Relaxed structures: Li2Cd2PSb

One point defect at a time was put into Li2Cd2PSb: Li vacancy (4-fold site); Li-on-Cd antisite (next to 6 Li, 3 P and 1 Sb); Cd interstitial. The perfect cell has 24 atoms. Its lattice was held, and the atoms relaxed.

Li2Cd2PSb (R3m), relaxed in PBEsol+D3 (SIESTA):
{"group": "R3m", "cell": {"a": 4.452, "c": 21.793}, "sites": [["Cd", "3a", 0, 0, 0.2509], ["Cd", "3a", 0, 0, 0.7645], ["Li", "3a", 0, 0, 0.0004], ["Li", "3a", 0, 0, 0.5127], ["P", "3a", 0, 0, 0.883], ["Sb", "3a", 0, 0, 0.3817]]}

A neutral Li vacancy (4-fold site) in Li2Cd2PSb (R3m), 24-atom cell, relaxed in r2SCAN (our DFT code):
{"group": "R3m", "cell": {"a": 9.051, "c": 22.133}, "sites": [["Cd", "3a", 0, 0, 0.2513], ["Cd", "3a", 0, 0, 0.7608], ["Cd", "9b", 0.0008, 0.5004, 0.7651], ["Cd", "9b", 0.1736, 0.3471, 0.5865], ["Li", "3a", 0, 0, 0.5165], ["Li", "9b", 0.0015, 0.5007, 0.5118], ["Li", "9b", 0.1678, 0.3356, 0.3326], ["P", "3a", 0, 0, 0.8782], ["P", "9b", 0.1668, 0.3337, 0.2167], ["Sb", "3a", 0, 0, 0.3827], ["Sb", "9b", 0.1695, 0.3389, 0.715]]}

A neutral Li vacancy (4-fold site) in Li2Cd2PSb (R3m), 24-atom cell, relaxed in PBEsol (our DFT code):
{"group": "R3m", "cell": {"a": 8.962, "c": 21.947}, "sites": [["Cd", "3a", 0, 0, 0.2513], ["Cd", "3a", 0, 0, 0.7605], ["Cd", "9b", 0.0002, 0.5001, 0.7657], ["Cd", "9b", 0.1731, 0.3462, 0.586], ["Li", "3a", 0, 0, 0.5164], ["Li", "9b", 0.002, 0.501, 0.5116], ["Li", "9b", 0.1682, 0.3365, 0.3328], ["P", "3a", 0, 0, 0.8782], ["P", "9b", 0.1669, 0.3338, 0.217], ["Sb", "3a", 0, 0, 0.3827], ["Sb", "9b", 0.1705, 0.341, 0.7147]]}

A neutral Li vacancy (4-fold site) in Li2Cd2PSb (R3m), 24-atom cell, relaxed in PBEsol+D3 (SIESTA):
{"group": "R3m", "cell": {"a": 8.903, "c": 21.793}, "sites": [["Cd", "3a", 0, 0, 0.2509], ["Cd", "3a", 0, 0, 0.7592], ["Cd", "9b", 0.167, 0.334, 0.0999], ["Cd", "9b", 0.174, 0.3481, 0.585], ["Li", "3a", 0, 0, 0.5179], ["Li", "9b", 0.0008, 0.5004, 0.5112], ["Li", "9b", 0.1689, 0.3378, 0.3338], ["P", "3a", 0, 0, 0.8769], ["P", "9b", 0.167, 0.334, 0.2177], ["Sb", "3a", 0, 0, 0.3828], ["Sb", "9b", 0.172, 0.344, 0.714]]}

A neutral Li-on-Cd antisite (next to 6 Li, 3 P and 1 Sb) in Li2Cd2PSb (R3m), 24-atom cell, relaxed in r2SCAN (our DFT code):
{"group": "R3m", "cell": {"a": 9.051, "c": 22.133}, "sites": [["Cd", "3a", 0, 0, 0.7658], ["Cd", "9b", 0.0067, 0.5034, 0.2503], ["Cd", "9b", 0.1698, 0.3395, 0.0993], ["Li", "3a", 0, 0, 0.2505], ["Li", "3a", 0, 0, 0.5119], ["Li", "3a", 0, 0, 0.9978], ["Li", "9b", 0.0035, 0.5018, 0.9969], ["Li", "9b", 0.1711, 0.3423, 0.8492], ["P", "3a", 0, 0, 0.8834], ["P", "9b", 0.1669, 0.3337, 0.2164], ["Sb", "3a", 0, 0, 0.3789], ["Sb", "9b", 0.167, 0.3341, 0.716]]}

A neutral Li-on-Cd antisite (next to 6 Li, 3 P and 1 Sb) in Li2Cd2PSb (R3m), 24-atom cell, relaxed in PBEsol (our DFT code):
{"group": "R3m", "cell": {"a": 8.962, "c": 21.947}, "sites": [["Cd", "3a", 0, 0, 0.7657], ["Cd", "9b", 0.0067, 0.5033, 0.2504], ["Cd", "9b", 0.1701, 0.3402, 0.0996], ["Li", "3a", 0, 0, 0.25], ["Li", "3a", 0, 0, 0.5118], ["Li", "3a", 0, 0, 0.9975], ["Li", "9b", 0.002, 0.501, 0.9971], ["Li", "9b", 0.1703, 0.3407, 0.8491], ["P", "3a", 0, 0, 0.8832], ["P", "9b", 0.1667, 0.3334, 0.2165], ["Sb", "3a", 0, 0, 0.3783], ["Sb", "9b", 0.1674, 0.3347, 0.7161]]}

A neutral Li-on-Cd antisite (next to 6 Li, 3 P and 1 Sb) in Li2Cd2PSb (R3m), 24-atom cell, relaxed in PBEsol+D3 (SIESTA):
{"group": "R3m", "cell": {"a": 8.903, "c": 21.793}, "sites": [["Cd", "3a", 0, 0, 0.7662], ["Cd", "9b", 0.0068, 0.5034, 0.2494], ["Cd", "9b", 0.1706, 0.3411, 0.0999], ["Li", "3a", 0, 0, 0.2488], ["Li", "3a", 0, 0, 0.5118], ["Li", "3a", 0, 0, 0.9982], ["Li", "9b", 0.0016, 0.5008, 0.9973], ["Li", "9b", 0.1706, 0.3412, 0.8498], ["P", "3a", 0, 0, 0.8836], ["P", "9b", 0.0019, 0.501, 0.8835], ["Sb", "3a", 0, 0, 0.377], ["Sb", "9b", 0.1673, 0.3347, 0.7158]]}

A neutral Cd interstitial in Li2Cd2PSb (R3m), 24-atom cell, relaxed in r2SCAN (our DFT code):
{"group": "R3m", "cell": {"a": 9.051, "c": 22.133}, "sites": [["Cd", "3a", 0, 0, 0.2368], ["Cd", "3a", 0, 0, 0.6285], ["Cd", "3a", 0, 0, 0.7623], ["Cd", "9b", 0.1667, 0.3334, 0.0874], ["Cd", "9b", 0.1682, 0.3365, 0.5719], ["Li", "3a", 0, 0, 0.5019], ["Li", "3a", 0, 0, 0.9922], ["Li", "9b", 0.0176, 0.5088, 0.9885], ["Li", "9b", 0.1719, 0.3437, 0.8355], ["P", "3a", 0, 0, 0.8769], ["P", "9b", 0.0083, 0.5041, 0.8718], ["Sb", "3a", 0, 0, 0.3724], ["Sb", "9b", 0.0002, 0.5001, 0.3728]]}

A neutral Cd interstitial in Li2Cd2PSb (R3m), 24-atom cell, relaxed in PBEsol (our DFT code):
{"group": "R3m", "cell": {"a": 8.962, "c": 21.947}, "sites": [["Cd", "3a", 0, 0, 0.2569], ["Cd", "3a", 0, 0, 0.648], ["Cd", "3a", 0, 0, 0.782], ["Cd", "9b", 0.1669, 0.3337, 0.1078], ["Cd", "9b", 0.1687, 0.3373, 0.5917], ["Li", "3a", 0, 0, 0.0121], ["Li", "3a", 0, 0, 0.521], ["Li", "9b", 0.0173, 0.5086, 0.0087], ["Li", "9b", 0.1711, 0.3422, 0.8555], ["P", "3a", 0, 0, 0.8969], ["P", "9b", 0.0066, 0.5033, 0.8923], ["Sb", "3a", 0, 0, 0.3921], ["Sb", "9b", 0.0002, 0.5001, 0.3925]]}

A neutral Cd interstitial in Li2Cd2PSb (R3m), 24-atom cell, relaxed in PBEsol+D3 (SIESTA):
{"group": "R3m", "cell": {"a": 8.903, "c": 21.793}, "sites": [["Cd", "3a", 0, 0, 0.2559], ["Cd", "3a", 0, 0, 0.647], ["Cd", "3a", 0, 0, 0.7822], ["Cd", "9b", 0.167, 0.334, 0.1086], ["Cd", "9b", 0.1689, 0.3379, 0.5902], ["Li", "3a", 0, 0, 0.0122], ["Li", "3a", 0, 0, 0.5206], ["Li", "9b", 0.0171, 0.5086, 0.0096], ["Li", "9b", 0.1712, 0.3423, 0.8557], ["P", "3a", 0, 0, 0.8971], ["P", "9b", 0.0062, 0.5031, 0.8929], ["Sb", "3a", 0, 0, 0.3918], ["Sb", "9b", 0.1669, 0.3338, 0.7257]]}
